Relaxed surfaces of Sr4PbAs4 (P-43n)

Miller indices refer to the conventional cell with roughly a = 13.1 Å. A slab's termination, or an adsorbate's site, needn't be the most stable one. Unless it was free, the lattice is the bulk crystal's, which may come from another functional.

A (100) slab with As2Pb2Sr4 beyond the crystal's formula (As46Pb13Sr48, net moment 1.9 μB), relaxed in r2SCAN+rVV10:
107
Lattice="13.0998 0 0 0 13.0998 0 0 0 35.0496" pbc="T T F"
Pb 6.55 0.006 7.187
As 8.119 1.415 9.134
Sr 4.996 8.666 9.089
As 4.93 11.729 9.113
Sr 11.241 1.145 9.182
Sr 8.42 4.517 9.168
As 11.622 4.927 9.307
As 5.038 5.092 9.268
Sr 1.801 12.136 9.326
As 1.62 2.001 9.445
Sr 1.976 5.091 9.444
As 7.977 8.16 9.43
As 11.666 11.166 9.37
Sr 10.927 7.971 9.514
Sr 4.95 1.83 9.707
Sr 8.221 11.377 9.724
Pb 0.357 9.513 10.678
Pb 12.948 3.317 10.984
Pb 6.502 6.525 10.977
Sr 8.304 1.853 12.236
Sr 4.77 11.256 12.223
As 11.42 1.712 12.43
As 4.883 8.119 12.419
As 1.654 11.251 12.411
As 8.073 4.988 12.485
As 1.473 4.778 12.624
As 11.623 8.43 12.587
Sr 11.513 11.641 12.69
Sr 1.735 1.308 12.833
As 4.881 1.524 12.801
Sr 11.192 5.375 12.781
As 8.26 11.595 12.815
Sr 4.609 4.639 12.873
Sr 8.435 8.48 12.855
Sr 1.804 7.859 13.017
Pb 6.555 13.096 14.251
Sr 11.179 1.827 15.554
Sr 7.819 4.785 15.619
Sr 5.265 8.321 15.594
Sr 1.905 11.276 15.569
As 8.05 1.662 15.718
As 5.039 11.444 15.706
Sr 1.249 4.613 15.8
Sr 11.767 8.496 15.776
As 11.25 4.983 15.895
As 11.579 11.601 15.908
As 1.537 1.513 15.954
As 4.724 4.922 15.973
As 1.77 8.151 16.015
As 8.351 8.2 15.985
Sr 8.469 11.353 16.24
Sr 4.655 1.76 16.256
Pb 13.084 0 17.525
Pb 3.284 6.55 17.525
Pb 9.806 6.55 17.525
Sr 8.469 1.747 18.81
Sr 4.655 11.34 18.794
As 1.77 4.949 19.034
As 11.579 1.499 19.142
As 8.351 4.9 19.065
As 4.724 8.178 19.077
As 1.537 11.587 19.096
As 11.25 8.117 19.154
Sr 1.249 8.487 19.249
As 5.039 1.655 19.344
Sr 11.767 4.604 19.274
As 8.05 11.437 19.332
Sr 7.819 8.314 19.431
Sr 1.905 1.824 19.48
Sr 5.265 4.779 19.456
Sr 11.179 11.273 19.496
Pb 6.555 0.004 20.799
Sr 1.804 5.241 22.033
As 8.26 1.505 22.235
Sr 8.435 4.62 22.195
Sr 4.609 8.46 22.177
As 4.881 11.575 22.248
Sr 1.735 11.792 22.216
Sr 11.192 7.725 22.269
Sr 11.513 1.459 22.359
As 1.473 8.321 22.425
As 11.623 4.67 22.463
As 1.654 1.849 22.639
As 4.883 4.981 22.63
As 8.073 8.112 22.565
As 11.42 11.388 22.619
Sr 4.77 1.844 22.827
Sr 8.304 11.246 22.813
Pb 6.502 6.575 24.073
Pb 12.948 9.783 24.066
Pb 0.357 3.587 24.372
Sr 8.221 1.723 25.326
Sr 4.95 11.269 25.342
Sr 10.927 5.129 25.536
As 7.977 4.94 25.619
Sr 1.976 8.009 25.606
As 1.62 11.098 25.604
Sr 1.801 0.964 25.723
As 11.666 1.934 25.679
As 11.622 8.173 25.742
As 5.038 8.008 25.781
As 4.93 1.37 25.937
Sr 8.42 8.583 25.882
As 8.119 11.685 25.915
Sr 11.241 11.955 25.868
Sr 4.996 4.434 25.961
Pb 6.55 13.093 27.863

A (100) slab with Pb beyond the crystal's formula (As32Pb9Sr32), relaxed in r2SCAN+rVV10:
73
Lattice="13.0998 0 0 0 13.0998 0 0 0 28.4998" pbc="T T F"
Pb 6.55 0 7.236
As 8.073 1.366 9.059
Sr 8.396 4.518 9.148
Sr 4.704 8.582 9.148
As 5.027 11.734 9.059
Sr 11.265 1.248 9.188
Sr 1.835 11.852 9.188
As 11.56 4.709 9.311
As 1.54 8.391 9.311
As 1.639 1.834 9.401
As 5.033 5.003 9.356
Sr 1.913 5.286 9.359
Sr 11.186 7.814 9.359
As 8.066 8.096 9.356
As 11.461 11.265 9.401
Sr 4.837 1.85 9.808
Sr 8.263 11.25 9.808
Pb 6.55 6.55 10.91
Pb 13.093 3.256 10.954
Pb 0.006 9.844 10.954
Sr 8.32 1.867 12.249
Sr 4.78 11.233 12.249
As 11.445 1.791 12.495
As 8.073 4.978 12.472
As 5.027 8.122 12.472
As 1.655 11.309 12.495
As 1.52 4.735 12.621
As 11.58 8.365 12.621
Sr 11.209 5.255 12.728
Sr 1.891 7.845 12.728
As 4.877 1.532 12.842
As 8.222 11.568 12.842
Sr 1.736 1.302 12.898
Sr 4.669 4.675 12.864
Sr 8.43 8.425 12.864
Sr 11.364 11.798 12.898
Pb 6.55 0 14.25
Sr 11.225 1.88 15.636
Sr 7.852 4.814 15.602
Sr 5.248 8.286 15.602
Sr 1.875 11.219 15.636
As 8.081 1.672 15.658
As 5.018 11.427 15.658
Sr 1.295 4.659 15.771
Sr 11.805 8.441 15.771
As 11.285 5.03 15.879
As 1.815 8.07 15.879
As 1.572 1.523 16.028
As 4.759 4.895 16.004
As 8.341 8.204 16.004
As 11.528 11.576 16.028
Sr 4.683 1.77 16.251
Sr 8.416 11.33 16.251
Pb 3.294 6.544 17.546
Pb 9.806 6.556 17.546
Pb 0 0 17.589
Sr 8.4 1.713 18.692
Sr 4.7 11.387 18.692
As 11.553 1.516 19.144
Sr 11.836 4.636 19.141
As 8.384 4.911 19.099
As 4.716 8.189 19.099
Sr 1.264 8.463 19.141
As 1.547 11.583 19.144
As 1.841 5.01 19.189
As 11.259 8.089 19.189
Sr 5.302 4.715 19.312
Sr 7.798 8.385 19.312
As 5.184 1.523 19.44
Sr 2.032 1.846 19.351
Sr 11.068 11.254 19.351
As 7.915 11.577 19.44
Pb 6.55 0 21.264

A (100) slab with As2PbSr4 beyond the crystal's formula (As94Pb24Sr96, net moment 0.7 μB), relaxed in r2SCAN+rVV10:
214
Lattice="13.0998 0 0 0 26.1995 0 0 0 35.0496" pbc="T T F"
Pb 13.081 19.655 7.245
As 1.344 18.151 9.073
As 11.716 21.175 9.075
As 4.708 1.517 9.23
Sr 1.174 1.884 9.233
Sr 4.315 4.717 9.246
As 11.515 8.203 9.222
Sr 11.861 11.276 9.245
Sr 1.264 14.954 9.192
Sr 4.493 17.837 9.154
Sr 8.568 21.472 9.17
Sr 11.831 24.334 9.19
Sr 7.761 1.555 9.325
As 1.41 4.918 9.269
As 5.15 7.936 9.321
Sr 8.509 8.763 9.297
Sr 5.143 11.079 9.323
As 8.237 11.775 9.327
As 4.648 14.698 9.296
As 11.139 1.737 9.396
As 1.85 11.428 9.416
As 11.279 14.768 9.442
Sr 7.746 15.018 9.37
As 8.086 18.143 9.371
As 4.989 21.144 9.374
Sr 5.236 24.23 9.37
As 1.813 24.555 9.419
As 8.374 24.65 9.377
Sr 1.594 8.041 9.594
Sr 11.578 5.103 9.692
Sr 11.238 17.937 9.83
Sr 1.826 21.359 9.833
Pb 6.893 6.229 10.609
Pb 3.255 0.032 10.925
Pb 3.266 13.11 10.95
Pb 6.543 19.638 10.944
Pb 9.907 0 11.018
Pb 9.82 13.143 10.978
Sr 1.958 4.769 12.304
Sr 11.161 8.346 12.272
Sr 1.844 17.894 12.271
Sr 11.237 21.385 12.274
As 5.138 5.011 12.424
As 8.058 8.024 12.419
As 1.8 1.621 12.528
As 11.285 11.489 12.515
As 1.81 14.773 12.488
As 4.954 18.145 12.502
As 8.121 21.174 12.485
As 11.324 24.51 12.496
As 8.342 1.553 12.584
Sr 4.8 8.264 12.614
As 4.698 11.519 12.588
As 4.728 24.685 12.6
Sr 5.247 1.907 12.725
Sr 7.801 11.22 12.729
As 8.331 14.634 12.656
Sr 5.229 15.016 12.732
Sr 7.829 24.298 12.717
As 11.518 4.922 12.803
As 1.582 8.166 12.765
Sr 1.317 11.281 12.826
Sr 11.815 1.845 12.877
Sr 11.827 14.823 12.899
Sr 8.426 17.756 12.886
As 11.574 17.984 12.864
As 1.511 21.329 12.866
Sr 4.659 21.536 12.866
Sr 1.314 24.49 12.891
Sr 8.4 4.705 13.07
Pb -0.001 6.567 14.2
Pb 0 19.649 14.308
Sr 1.917 1.916 15.648
Sr 4.799 5.308 15.583
Sr 8.314 7.887 15.553
Sr 11.217 11.189 15.633
Sr 1.899 14.972 15.622
Sr 4.803 18.379 15.633
Sr 8.297 20.935 15.615
Sr 11.211 24.317 15.634
As 1.644 5.04 15.688
As 11.465 8.062 15.724
Sr 4.662 11.766 15.727
As 1.666 18.119 15.713
As 11.433 21.183 15.713
Sr 4.667 24.933 15.75
Sr 8.429 1.279 15.767
Sr 8.434 14.339 15.784
As 5.057 1.825 15.868
As 4.923 8.408 15.887
As 8.084 11.246 15.883
As 5.033 14.893 15.878
As 8.075 24.386 15.868
As 11.55 1.562 15.983
As 1.535 11.557 15.96
As 11.548 14.631 16.006
As 8.187 17.845 16.016
As 4.908 21.482 15.997
As 1.551 24.675 16.007
As 8.238 4.801 16.113
Sr 1.781 8.433 16.217
Sr 11.379 4.698 16.266
Sr 11.324 17.729 16.258
Sr 1.771 21.568 16.258
Pb 0 0.027 17.525
Pb 6.55 3.304 17.525
Pb 6.55 9.774 17.525
Pb 0 13.084 17.525
Pb 6.55 16.361 17.525
Pb 6.55 22.937 17.525
Sr 1.721 4.698 18.784
Sr 11.319 8.433 18.832
Sr 1.776 17.729 18.791
Sr 11.329 21.568 18.792
As 4.861 4.801 18.937
As 1.552 14.631 19.043
As 4.912 17.845 19.033
As 11.548 24.675 19.042
As 1.55 1.562 19.067
As 11.565 11.557 19.09
As 8.192 21.482 19.053
As 8.043 1.825 19.182
As 8.177 8.408 19.162
As 5.015 11.246 19.167
As 8.067 14.893 19.171
As 5.025 24.386 19.181
Sr 4.671 1.279 19.283
As 1.634 8.062 19.325
Sr 8.438 11.766 19.323
Sr 4.666 14.339 19.266
As 11.434 18.119 19.337
As 1.667 21.183 19.337
Sr 8.433 24.933 19.3
Sr 11.183 1.916 19.402
As 11.456 5.04 19.361
Sr 1.883 11.189 19.416
Sr 11.201 14.972 19.428
Sr 8.297 18.379 19.417
Sr 4.803 20.935 19.435
Sr 1.889 24.317 19.416
Sr 8.301 5.308 19.467
Sr 4.785 7.887 19.497
Pb 0 19.649 20.742
Pb 0.001 6.567 20.849
Sr 4.7 4.705 21.98
Sr 1.284 1.845 22.173
As 1.582 4.922 22.247
Sr 11.783 11.281 22.224
Sr 1.273 14.823 22.151
Sr 4.674 17.756 22.164
As 1.526 17.984 22.185
As 11.589 21.329 22.183
Sr 8.441 21.536 22.183
Sr 11.786 24.49 22.159
Sr 7.852 1.907 22.325
As 11.518 8.166 22.285
Sr 5.298 11.22 22.32
Sr 7.871 15.016 22.318
Sr 5.271 24.298 22.333
Sr 8.3 8.264 22.435
As 4.768 14.634 22.393
As 8.372 24.685 22.449
As 4.758 1.553 22.466
As 11.3 1.621 22.522
As 1.815 11.489 22.535
As 8.402 11.519 22.462
As 8.146 18.145 22.548
As 7.961 5.011 22.626
As 5.042 8.024 22.631
As 11.29 14.773 22.561
As 4.979 21.174 22.564
As 1.776 24.51 22.553
Sr 11.142 4.769 22.746
Sr 1.939 8.346 22.777
Sr 11.256 17.894 22.779
Sr 1.863 21.385 22.775
Pb 3.192 0 24.032
Pb 9.844 0.032 24.125
Pb 3.28 13.143 24.071
Pb 9.834 13.11 24.1
Pb 6.556 19.638 24.106
Pb 6.207 6.229 24.44
Sr 1.861 17.937 25.22
Sr 11.274 21.359 25.217
Sr 1.521 5.103 25.358
Sr 11.506 8.041 25.456
As 11.249 11.428 25.634
As 1.821 14.768 25.607
As 11.287 24.555 25.631
Sr 5.338 1.555 25.725
As 1.96 1.737 25.654
As 7.949 7.936 25.729
Sr 7.957 11.079 25.727
As 4.863 11.775 25.723
Sr 5.354 15.018 25.68
As 5.014 18.143 25.678
As 8.111 21.144 25.675
Sr 7.864 24.23 25.68
As 4.725 24.65 25.673
As 8.392 1.517 25.819
Sr 11.926 1.884 25.816
Sr 8.785 4.717 25.803
As 11.69 4.918 25.781
As 1.585 8.203 25.828
Sr 4.59 8.763 25.753
Sr 1.238 11.276 25.805
As 8.451 14.698 25.754
Sr 11.836 14.954 25.858
Sr 8.607 17.837 25.895
Sr 4.532 21.472 25.88
Sr 1.269 24.334 25.86
As 11.755 18.151 25.977
As 1.384 21.175 25.975
Pb 0.019 19.655 27.804

A (100) slab with Pb4Sr4 beyond the crystal's formula (As44Pb15Sr48, net moment 4.1 μB), relaxed in r2SCAN+rVV10:
107
Lattice="13.0998 0 0 0 13.0998 0 0 0 35.0496" pbc="T T F"
Pb 0.029 3.324 7.346
Pb 6.55 6.55 7.256
Pb 13.071 9.775 7.346
Sr 8.6 2.199 9.173
As 7.984 5.122 9.238
As 5.116 7.977 9.238
Sr 4.5 10.9 9.173
As 11.576 1.861 9.258
As 1.546 4.586 9.347
As 11.554 8.514 9.347
As 1.524 11.239 9.258
Sr 11.31 5.311 9.52
Sr 1.79 7.789 9.52
Sr 1.501 1.344 9.724
Sr 4.692 4.944 9.719
Sr 8.408 8.156 9.719
Sr 11.598 11.756 9.724
Pb 6.55 0 10.473
As 7.988 1.589 12.293
As 5.112 11.511 12.293
Sr 11.158 1.895 12.381
Sr 7.848 4.777 12.383
Sr 5.252 8.323 12.383
Sr 1.942 11.205 12.381
Sr 1.295 4.619 12.486
Sr 11.805 8.481 12.486
As 11.28 5.038 12.616
As 1.82 8.062 12.616
As 1.639 1.522 12.776
As 4.764 4.813 12.805
As 8.336 8.287 12.805
As 11.461 11.578 12.776
Sr 4.811 1.611 13.007
Sr 8.288 11.489 13.007
Pb 0 0 14.248
Pb 3.271 6.517 14.255
Pb 9.828 6.583 14.255
Sr 8.438 1.765 15.483
Sr 4.662 11.335 15.483
As 11.556 1.551 15.776
As 8.374 4.899 15.761
As 4.725 8.201 15.761
As 1.544 11.548 15.776
As 1.816 5.03 15.925
As 11.284 8.07 15.925
Sr 11.827 4.664 15.995
Sr 1.273 8.436 15.995
As 5.057 1.654 16.067
Sr 1.92 1.904 16.138
Sr 11.18 11.196 16.138
As 8.043 11.446 16.067
Sr 5.282 4.796 16.161
Sr 7.817 8.304 16.161
Pb 6.55 0 17.525
Sr 11.346 1.268 18.889
Sr 8.454 4.63 18.912
Sr 4.646 8.47 18.912
Sr 1.754 11.832 18.889
As 8.204 1.493 18.983
As 4.896 11.606 18.983
As 11.58 4.734 19.125
Sr 1.886 5.277 19.055
Sr 11.214 7.823 19.055
As 1.52 8.366 19.125
As 1.651 1.825 19.288
As 4.999 5.006 19.274
As 8.101 8.094 19.274
As 11.449 11.275 19.288
Sr 4.785 1.888 19.567
Sr 8.314 11.212 19.567
Pb 13.066 3.279 20.795
Pb 6.55 6.55 20.802
Pb 0.033 9.821 20.795
Sr 8.161 1.739 22.042
Sr 4.939 11.361 22.042
As 11.363 1.786 22.245
As 1.737 11.314 22.245
As 8.072 4.911 22.274
As 5.028 8.188 22.274
As 1.512 4.73 22.433
As 11.588 8.37 22.433
Sr 11.169 5.255 22.564
Sr 1.931 7.845 22.564
Sr 1.773 1.298 22.666
Sr 4.655 4.608 22.669
Sr 8.445 8.492 22.669
Sr 11.327 11.802 22.666
As 4.961 1.438 22.756
As 8.138 11.662 22.756
Pb 6.55 0 24.576
Sr 11.494 1.858 25.331
Sr 7.894 5.048 25.326
Sr 5.206 8.051 25.326
Sr 1.606 11.241 25.331
Sr 1.239 4.76 25.53
Sr 11.861 8.34 25.53
As 11.136 5.004 25.702
As 1.964 8.096 25.702
As 1.428 1.434 25.811
As 4.689 5.026 25.791
As 8.411 8.074 25.791
As 11.672 11.666 25.811
Sr 4.351 2.05 25.877
Sr 8.749 11.049 25.877
Pb 9.874 6.521 27.704
Pb 3.225 6.579 27.704
Pb 0 0 27.794
